Relaxed structures: P4/nmm BaHI(001) on Fd-3m Si(111)

3 cells of BaHI(001) on 5 of Si(111), with [110] along [1-21]; the film is strained by −0.2% and −4.0% in the plane and +3.4% along its normal. The learned potential PET-MAD placed the film on the substrate, for up to three pairs of terminations. DFT then relaxed up to 6 Å on each side of the interface, with the rest of the substrate held and the rest of the film rigid, and the same atoms of each slab alone.

The interface (18 Ba, 23 H, 18 I and 80 Si atoms), relaxed in r2SCAN+rVV10:
139
Lattice="0 6.6516 0 -9.6007 -3.3258 0 0 0 61.44" pbc="T T F"
H -9.589 -3.32 6.626
H -7.669 0.006 6.626
H -3.829 0.006 6.626
H -5.749 3.332 6.626
H -1.909 3.332 6.626
Si -9.592 -3.322 8.12
Si -7.672 0.004 8.12
Si -3.832 0.004 8.12
Si -5.752 3.33 8.12
Si -1.911 3.33 8.12
Si -7.673 -2.215 8.876
Si -9.593 1.111 8.876
Si -5.753 1.111 8.876
Si -1.913 1.111 8.876
Si -3.833 4.437 8.876
Si -7.671 -2.214 11.225
Si -9.591 1.112 11.225
Si -5.751 1.112 11.225
Si -1.911 1.112 11.225
Si -3.831 4.438 11.225
Si -9.591 -1.106 12.005
Si -5.751 -1.106 12.005
Si -7.671 2.22 12.005
Si -3.831 2.22 12.005
Si -1.911 5.546 12.005
Si -5.76 -1.109 14.352
Si -7.681 2.217 14.352
Si -3.84 2.217 14.352
Si 0 2.217 14.352
Si -1.92 5.543 14.352
Si -7.681 0 15.136
Si -3.84 0 15.136
Si 0 0 15.136
Si -5.76 3.326 15.136
Si -1.92 3.326 15.136
Si -7.681 0 17.487
Si -3.84 0 17.487
Si 0 0 17.487
Si -5.76 3.326 17.487
Si -1.92 3.326 17.487
Si -7.681 -2.217 18.271
Si -5.76 1.109 18.271
Si -1.92 1.109 18.271
Si -3.84 4.434 18.271
Si 0 4.434 18.271
Si -7.681 -2.217 20.623
Si -5.76 1.109 20.623
Si -1.92 1.109 20.623
Si -3.84 4.434 20.623
Si 0 4.434 20.623
Si -5.76 -1.109 21.407
Si -7.681 2.217 21.407
Si -3.84 2.217 21.407
Si 0 2.217 21.407
Si -1.92 5.543 21.407
Si -5.76 -1.109 23.758
Si -7.681 2.217 23.758
Si -3.84 2.217 23.758
Si 0 2.217 23.758
Si -1.92 5.543 23.758
Si -7.681 0 24.542
Si -3.84 0 24.542
Si 0 0 24.542
Si -5.76 3.326 24.542
Si -1.92 3.326 24.542
Si -7.666 -0.018 26.898
Si -3.85 0.001 26.89
Si -9.566 3.337 26.91
Si -5.767 3.321 26.903
Si -1.895 3.33 26.892
Si -1.919 1.104 27.643
Si -3.824 4.425 27.642
Si -9.572 1.113 27.671
Si -5.762 1.106 27.691
Si -7.658 -2.208 27.764
Si -5.868 1.035 30.046
Si -9.424 1.11 30.031
Si -1.856 1.139 30.02
Si -3.897 4.486 30.006
Si -7.572 -2.252 30.148
Si -3.9 2.198 30.505
Si -1.838 5.5 30.51
Si -9.537 -1.106 30.762
Si -5.683 -1.093 31.055
Si -7.635 2.225 31.093
I -4.394 2.29 33.219
I -1.457 5.607 33.22
I -7.848 -1.018 33.754
Ba -4.615 -1.034 34.622
Ba -7.755 2.295 34.633
Ba -1.369 2.293 34.798
H -9.437 -2.78 36.096
H -2.98 0.608 36.061
H -9.438 0.716 36.101
H -6.093 0.7 36.061
H -6.094 3.89 36.058
H -2.979 3.975 36.063
Ba -7.757 -1.031 37.386
Ba -4.568 2.293 37.517
Ba -1.381 5.619 37.535
I -4.569 -1.032 38.833
I -7.769 2.294 38.833
I -1.369 2.293 38.833
I -7.77 -1.032 41.31
I -4.569 2.294 41.31
I -1.369 5.619 41.31
Ba -4.57 -1.032 42.673
Ba -7.77 2.294 42.673
Ba -1.369 2.294 42.673
H -9.37 0.634 44.05
H -2.97 0.634 44.05
H -6.17 3.96 44.05
H -9.371 -2.694 44.051
H -6.171 0.632 44.051
H -2.97 3.958 44.051
Ba -7.77 -1.031 45.428
Ba -4.569 2.295 45.428
Ba -1.369 5.621 45.428
I -4.569 -1.032 46.79
I -7.769 2.294 46.79
I -1.369 2.293 46.79
I -7.77 -1.032 49.268
I -4.569 2.294 49.268
I -1.369 5.619 49.268
Ba -4.571 -1.03 50.598
Ba -7.772 2.296 50.598
Ba -1.371 2.296 50.598
H -9.37 -2.695 51.974
H -9.375 0.634 51.972
H -6.17 0.631 51.974
H -2.975 0.634 51.972
H -6.175 3.96 51.972
H -2.97 3.957 51.974
Ba -7.769 -1.028 53.325
Ba -4.569 2.297 53.325
Ba -1.368 5.623 53.325
I -4.567 -1.031 54.807
I -7.767 2.295 54.807
I -1.367 2.295 54.807

The strained slab of P4/nmm BaHI(001) alone (18 Ba, 18 H and 18 I atoms), relaxed in r2SCAN+rVV10:
54
Lattice="0 6.6516 0 -9.6007 -3.3258 0 0 0 34.56" pbc="T T F"
I -7.7 -1.036 6.538
I -4.502 2.29 6.538
I -1.301 5.615 6.536
Ba -4.501 -1.035 7.984
Ba -7.701 2.291 7.983
Ba -1.3 2.291 7.978
H -9.303 -2.699 9.348
H -9.302 0.626 9.348
H -6.102 0.627 9.349
H -2.9 0.626 9.348
H -6.101 3.951 9.349
H -2.902 3.953 9.348
Ba -7.702 -1.037 10.712
Ba -4.5 2.289 10.713
Ba -1.301 5.614 10.713
I -4.5 -1.039 12.064
I -7.701 2.287 12.064
I -1.3 2.287 12.064
I -7.701 -1.039 14.541
I -4.501 2.287 14.541
I -1.301 5.613 14.541
Ba -4.501 -1.038 15.904
Ba -7.702 2.288 15.904
Ba -1.301 2.288 15.904
H -9.303 -2.7 17.282
H -9.302 0.627 17.28
H -6.102 0.625 17.282
H -2.901 0.627 17.28
H -6.102 3.953 17.28
H -2.902 3.951 17.282
Ba -7.701 -1.037 18.659
Ba -4.501 2.289 18.659
Ba -1.301 5.614 18.659
I -4.5 -1.039 20.021
I -7.701 2.287 20.021
I -1.3 2.287 20.021
I -7.701 -1.039 22.499
I -4.501 2.287 22.499
I -1.301 5.613 22.499
Ba -4.503 -1.036 23.829
Ba -7.703 2.29 23.829
Ba -1.303 2.29 23.829
H -9.302 -2.701 25.205
H -9.307 0.627 25.203
H -6.102 0.625 25.205
H -2.906 0.627 25.203
H -6.106 3.953 25.203
H -2.901 3.95 25.205
Ba -7.7 -1.035 26.556
Ba -4.5 2.291 26.556
Ba -1.3 5.617 26.556
I -4.498 -1.037 28.038
I -7.699 2.289 28.038
I -1.298 2.289 28.038
